Relaxed structures: Im-3m Cr(110) on Im-3m V(110)

1 cell of Cr(110) on 2 of V(110), with [001] along [001]; the film is strained by +0.9% and +0.9% in the plane and −1.1% along its normal. The learned potential PET-MAD placed the film on the substrate, for up to three pairs of terminations. DFT then relaxed up to 6 Å on each side of the interface, with the rest of the substrate held and the rest of the film rigid, and the same atoms of each slab alone.

The interface (Cr12V12), relaxed in r2SCAN+rVV10:
24
Lattice="1.7199 2.4322 0 -3.4397 2.4322 0 0 0 35.84" pbc="T T F"
V -2.577 3.636 6.541
V 0.002 3.636 6.541
V -0.859 2.423 8.506
V -1.719 4.855 8.506
V -2.58 3.647 10.64
V -0.001 3.647 10.64
V 0 0.002 12.698
V -0.86 2.434 12.709
V -1.72 1.22 14.785
V 0.86 1.22 14.799
V -0.001 0.004 16.849
V -0.861 2.436 16.893
Cr -1.721 1.22 18.989
Cr 0.859 1.22 18.996
Cr -0.002 0.005 21.059
Cr -0.862 2.437 21.064
Cr -1.722 1.221 23.131
Cr 0.858 1.221 23.13
Cr -0.002 0.004 25.207
Cr -0.862 2.437 25.207
Cr -1.722 1.221 27.272
Cr 0.858 1.221 27.272
Cr -0.002 0.004 29.336
Cr -0.862 2.437 29.336

The slab of Im-3m V(110) alone (V12), relaxed in r2SCAN+rVV10:
12
Lattice="1.7199 2.4322 0 -3.4397 2.4322 0 0 0 24" pbc="T T F"
V -2.577 3.636 6.86
V 0.002 3.636 6.86
V -0.859 2.423 8.825
V -1.719 4.855 8.825
V -2.58 3.647 10.96
V -0.001 3.647 10.96
V 0 0.001 12.999
V -0.86 2.433 12.999
V -1.72 1.217 15.088
V 0.859 1.217 15.088
V -0.001 0.001 17.064
V -0.86 2.433 17.064

The strained slab of Im-3m Cr(110) alone (Cr12), relaxed in r2SCAN+rVV10:
12
Lattice="1.7199 2.4322 0 -3.4397 2.4322 0 0 0 24" pbc="T T F"
Cr -1.719 1.221 6.838
Cr 0.861 1.221 6.838
Cr 0.001 0.005 8.903
Cr -0.859 2.437 8.903
Cr -1.719 1.221 10.968
Cr 0.861 1.221 10.968
Cr 0.001 0.005 13.032
Cr -0.859 2.437 13.032
Cr -1.719 1.221 15.097
Cr 0.861 1.221 15.097
Cr 0.001 0.005 17.162
Cr -0.859 2.437 17.162
